Relaxed crystal structures

Li2CaZrF8 (I-4), relaxed in HSE06:
{"group": "I-4", "cell": {"a": 5.118, "c": 10.568}, "sites": [["Li", "2a", 0, 0, 0], ["Li", "2c", 0, 0.5, 0.25], ["Ca", "2b", 0, 0, 0.5], ["Zr", "2d", 0, 0.5, 0.75], ["F", "8g", 0.2883, 0.1468, 0.0889], ["F", "8g", 0.7138, 0.3149, 0.18]]}

Li2CaZrF8 (I-4), relaxed in HSEsol:
{"group": "I-4", "cell": {"a": 5.073, "c": 10.445}, "sites": [["Li", "2a", 0, 0, 0], ["Li", "2c", 0, 0.5, 0.25], ["Ca", "2b", 0, 0, 0.5], ["Zr", "2d", 0, 0.5, 0.75], ["F", "8g", 0.2879, 0.1478, 0.089], ["F", "8g", 0.7141, 0.3157, 0.1791]]}

NaLiCaZrF8 (I-4), relaxed in HSE06:
{"group": "I-4", "cell": {"a": 5.365, "c": 10.405}, "sites": [["Li", "2a", 0, 0, 0], ["Na", "2c", 0, 0.5, 0.25], ["Ca", "2b", 0, 0, 0.5], ["Zr", "2d", 0, 0.5, 0.75], ["F", "8g", 0.2865, 0.1447, 0.0876], ["F", "8g", 0.6854, 0.3036, 0.1753]]}

NaLiCaZrF8 (C2), relaxed in HSE06:
{"group": "I2", "cell": {"a": 5.424, "b": 10.402, "c": 5.283, "beta": 93.94}, "sites": [["Li", "2a", 0, 0, 0], ["Ca", "2a", 0, 0.5088, 0], ["Na", "2b", 0.5, 0.2926, 0], ["Zr", "2b", 0.5, 0.7516, 0], ["F", "4c", 0.1331, 0.0878, 0.2912], ["F", "4c", 0.7176, 0.914, 0.1613], ["F", "4c", 0.3121, 0.1794, 0.6965], ["F", "4c", 0.3185, 0.8278, 0.2937]]}

CaZnZrF8 (I-4), relaxed in HSE06:
{"group": "I-4", "cell": {"a": 5.416, "c": 10.415}, "sites": [["Zn", "2a", 0, 0, 0], ["Ca", "2b", 0, 0, 0.5], ["Zr", "2d", 0, 0.5, 0.75], ["F", "8g", 0.2883, 0.1432, 0.0781], ["F", "8g", 0.6776, 0.2927, 0.1767]]}

NaLi3Ca2Zr2F16 (P-4), relaxed in HSE06:
{"group": "P-4", "cell": {"a": 5.244, "c": 10.488}, "sites": [["Na", "1a", 0, 0, 0], ["Li", "1d", 0.5, 0.5, 0.5], ["Li", "2g", 0, 0.5, 0.7486], ["Ca", "2g", 0, 0.5, 0.2538], ["Zr", "1b", 0, 0, 0.5], ["Zr", "1c", 0.5, 0.5, 0], ["F", "4h", 0.6869, 0.805, 0.9228], ["F", "4h", 0.2122, 0.3115, 0.4312], ["F", "4h", 0.2782, 0.6494, 0.8386], ["F", "4h", 0.7946, 0.1449, 0.3388]]}

CaZr(SO4)F4 (I-4), relaxed in HSE06:
{"group": "I-4", "cell": {"a": 5.048, "c": 11.043}, "sites": [["S", "2a", 0, 0, 0], ["Ca", "2b", 0, 0, 0.5], ["Zr", "2d", 0, 0.5, 0.75], ["O", "8g", 0.2036, 0.1356, 0.0742], ["F", "8g", 0.6605, 0.3093, 0.174]]}

LiAgCaZrF8 (C2), relaxed in HSE06:
{"group": "I2", "cell": {"a": 5.61, "b": 10.209, "c": 5.47, "beta": 93.63}, "sites": [["Li", "2a", 0, 0, 0], ["Ca", "2a", 0, 0.5054, 0], ["Ag", "2b", 0.5, 0.3067, 0], ["Zr", "2b", 0.5, 0.746, 0], ["F", "4c", 0.1283, 0.0773, 0.2987], ["F", "4c", 0.7109, 0.9126, 0.1392], ["F", "4c", 0.3074, 0.1744, 0.682], ["F", "4c", 0.3437, 0.8194, 0.3]]}

LiCaCuZrF8 (I-4), relaxed in HSE06:
{"group": "I-4", "cell": {"a": 5.334, "c": 10.385}, "sites": [["Li", "2a", 0, 0, 0], ["Cu", "2c", 0, 0.5, 0.25], ["Ca", "2b", 0, 0, 0.5], ["Zr", "2d", 0, 0.5, 0.75], ["F", "8g", 0.2923, 0.1402, 0.0867], ["F", "8g", 0.6903, 0.3098, 0.1781]]}

Li2CaZrF8 (P-1), relaxed in HSE06:
{"group": "P-1", "cell": {"a": 6.082, "b": 4.966, "c": 6.554, "alpha": 90.36, "beta": 126.64, "gamma": 86.93}, "sites": [["Ca", "1a", 0, 0, 0], ["Zr", "1e", 0.5, 0.5, 0], ["Li", "1b", 0, 0, 0.5], ["Li", "1h", 0.5, 0.5, 0.5], ["F", "2i", 0.3162, 0.3257, 0.1351], ["F", "2i", 0.3247, 0.2719, 0.697], ["F", "2i", 0.1844, 0.7834, 0.8203], ["F", "2i", 0.2078, 0.7753, 0.3639]]}

Li2CaZrF8 (I-4m2), relaxed in HSE06:
{"group": "I-4m2", "cell": {"a": 6.876, "c": 6.443}, "sites": [["Ca", "2a", 0, 0, 0], ["Zr", "2c", 0, 0.5, 0.25], ["Li", "2b", 0, 0, 0.5], ["Li", "2d", 0, 0.5, 0.75], ["F", "8i", 0.2056, 0, 0.6788], ["F", "8i", 0.3262, 0, 0.0319]]}
